Relaxed surfaces of Cu3S2 (R-3m)

Miller indices refer to the conventional cell with roughly a = 3.8 Å, c = 21.6 Å. A slab's termination, or an adsorbate's site, needn't be the most stable one. Unless it was free, the lattice is the bulk crystal's, which may come from another functional.

A (0001) slab (6 Cu and 4 S atoms), relaxed in RPBE:
10
Lattice="3.7351 0 0 -1.8675 3.2347 0 0 0 26.119" pbc="T T F"
S 0 0 6.129
Cu 1.868 1.078 6.471
Cu 0 0 8.334
Cu 0 2.156 10.196
S 0 0 10.54
S 0 2.156 15.579
Cu 0 0 15.923
Cu 0 2.156 17.785
Cu 1.868 1.078 19.648
S 0 2.156 19.99

A (0001) slab with H added as an adsorbate (18 Cu, 1 H and 12 S atoms), relaxed in RPBE with the first 15 atoms held:
31
Lattice="0 6.4693 0 -5.6026 3.2347 0 0 0 26.119" pbc="T T F"
S 0 0 4.879
S -1.868 3.235 4.879
S -3.735 6.469 4.879
Cu -1.868 1.078 5.221
Cu -3.735 4.313 5.221
Cu 0 4.313 5.221
Cu 0 0 7.084
Cu -1.868 3.235 7.084
Cu -3.735 6.469 7.084
Cu -3.735 2.156 8.946
Cu 0 2.156 8.946
Cu -1.868 5.391 8.946
S 0 0 9.29
S -1.868 3.235 9.29
S -3.735 6.469 9.29
S -3.719 2.147 14.337
S 0 2.175 14.337
S -1.884 5.382 14.337
Cu 0 0 14.705
Cu -1.868 3.235 14.654
Cu -3.735 6.469 14.654
H 0 0 16.396
Cu 0 1.904 16.558
Cu -3.954 2.283 16.558
Cu -1.648 5.518 16.558
Cu -1.877 1.084 18.571
Cu -3.726 4.318 18.571
Cu 0 4.302 18.571
S -3.739 2.159 18.769
S 0 2.152 18.769
S -1.863 5.393 18.769

A (0001) slab with H added as an adsorbate (18 Cu, 1 H and 12 S atoms), relaxed in RPBE with the first 15 atoms held:
31
Lattice="0 6.4693 0 -5.6026 3.2347 0 0 0 26.119" pbc="T T F"
S 0 0 4.879
S -1.868 3.235 4.879
S -3.735 6.469 4.879
Cu -1.868 1.078 5.221
Cu -3.735 4.313 5.221
Cu 0 4.313 5.221
Cu 0 0 7.084
Cu -1.868 3.235 7.084
Cu -3.735 6.469 7.084
Cu -3.735 2.156 8.946
Cu 0 2.156 8.946
Cu -1.868 5.391 8.946
S 0 0 9.29
S -1.868 3.235 9.29
S -3.735 6.469 9.29
S -3.735 2.156 14.314
S 0 2.156 14.302
S -1.868 5.391 14.314
Cu 0 0.001 14.657
Cu -1.866 3.234 14.657
Cu -3.736 6.469 14.657
Cu -3.735 2.156 16.514
Cu 0 2.156 16.49
Cu -1.868 5.391 16.514
Cu -3.731 4.31 18.346
Cu 0 4.318 18.346
Cu -1.872 7.545 18.346
S -3.735 2.156 18.72
S -1.868 5.391 18.72
S 0 2.156 18.819
H 0 2.156 20.18

A (0001) slab with H added as an adsorbate (18 Cu, 1 H and 12 S atoms), relaxed in RPBE with the first 15 atoms held:
31
Lattice="0 6.4693 0 -5.6026 3.2347 0 0 0 26.119" pbc="T T F"
S 0 0 4.879
S -1.868 3.235 4.879
S -3.735 6.469 4.879
Cu -1.868 1.078 5.221
Cu -3.735 4.313 5.221
Cu 0 4.313 5.221
Cu 0 0 7.084
Cu -1.868 3.235 7.084
Cu -3.735 6.469 7.084
Cu -3.735 2.156 8.946
Cu 0 2.156 8.946
Cu -1.868 5.391 8.946
S 0 0 9.29
S -1.868 3.235 9.29
S -3.735 6.469 9.29
S -0.07 2.132 14.314
S -1.854 5.399 14.342
S -3.792 8.577 14.314
Cu -1.936 3.224 14.561
Cu -3.778 6.416 14.561
Cu -0.009 6.464 14.963
Cu -0.121 2.06 16.539
H -4.801 3.698 16.539
Cu -2 5.315 16.542
Cu -3.879 8.569 16.539
Cu -3.991 4.165 18.115
Cu -0.223 4.214 18.519
Cu -2.065 7.404 18.519
S -2.147 5.23 18.743
S -0.209 2.052 18.763
S -3.93 8.497 18.763

A (0001) slab with H added as an adsorbate (18 Cu, 1 H and 12 S atoms), relaxed in RPBE with the first 15 atoms held:
31
Lattice="0 6.4693 0 -5.6026 3.2347 0 0 0 26.119" pbc="T T F"
S 0 0 4.879
S -1.868 3.235 4.879
S -3.735 6.469 4.879
Cu -1.868 1.078 5.221
Cu -3.735 4.313 5.221
Cu 0 4.313 5.221
Cu 0 0 7.084
Cu -1.868 3.235 7.084
Cu -3.735 6.469 7.084
Cu -3.735 2.156 8.946
Cu 0 2.156 8.946
Cu -1.868 5.391 8.946
S 0 0 9.29
S -1.868 3.235 9.29
S -3.735 6.469 9.29
S -2.001 5.634 14.133
S -3.833 2.4 14.151
Cu -0.117 0.289 14.532
Cu -1.931 3.481 14.611
Cu -3.904 6.711 14.604
S -0.117 2.404 15.25
Cu -3.797 2.779 16.331
Cu -2.037 6.008 16.314
Cu -0.119 1.115 17.105
S -2.022 6.587 18.44
S -3.848 3.356 18.459
Cu -1.897 2.311 18.764
Cu -3.969 5.549 18.79
Cu -0.136 5.522 18.899
S -0.136 3.409 19.598
H -0.15 3.341 20.955

A (0001) slab (18 Cu and 12 S atoms), relaxed in RPBE with the first 15 atoms held:
30
Lattice="0 6.4693 0 -5.6026 3.2347 0 0 0 26.119" pbc="T T F"
S 0 0 4.879
S -1.868 3.235 4.879
S -3.735 6.469 4.879
Cu -1.868 1.078 5.221
Cu -3.735 4.313 5.221
Cu 0 4.313 5.221
Cu 0 0 7.084
Cu -1.868 3.235 7.084
Cu -3.735 6.469 7.084
Cu -3.735 2.156 8.946
Cu 0 2.156 8.946
Cu -1.868 5.391 8.946
S 0 0 9.29
S -1.868 3.235 9.29
S -3.735 6.469 9.29
S -3.799 2.346 14.372
S -1.964 5.581 14.372
Cu -0.08 0.227 14.728
Cu -1.904 3.425 14.792
Cu -3.859 6.659 14.792
S -0.08 2.346 15.357
Cu -3.788 2.791 16.547
Cu -1.976 6.025 16.547
Cu -0.081 1.204 17.323
S -3.817 3.387 18.664
S -1.947 6.622 18.664
Cu -1.816 2.392 18.885
Cu -0.081 5.409 18.931
Cu -3.948 5.626 18.885
S -0.081 3.392 19.761
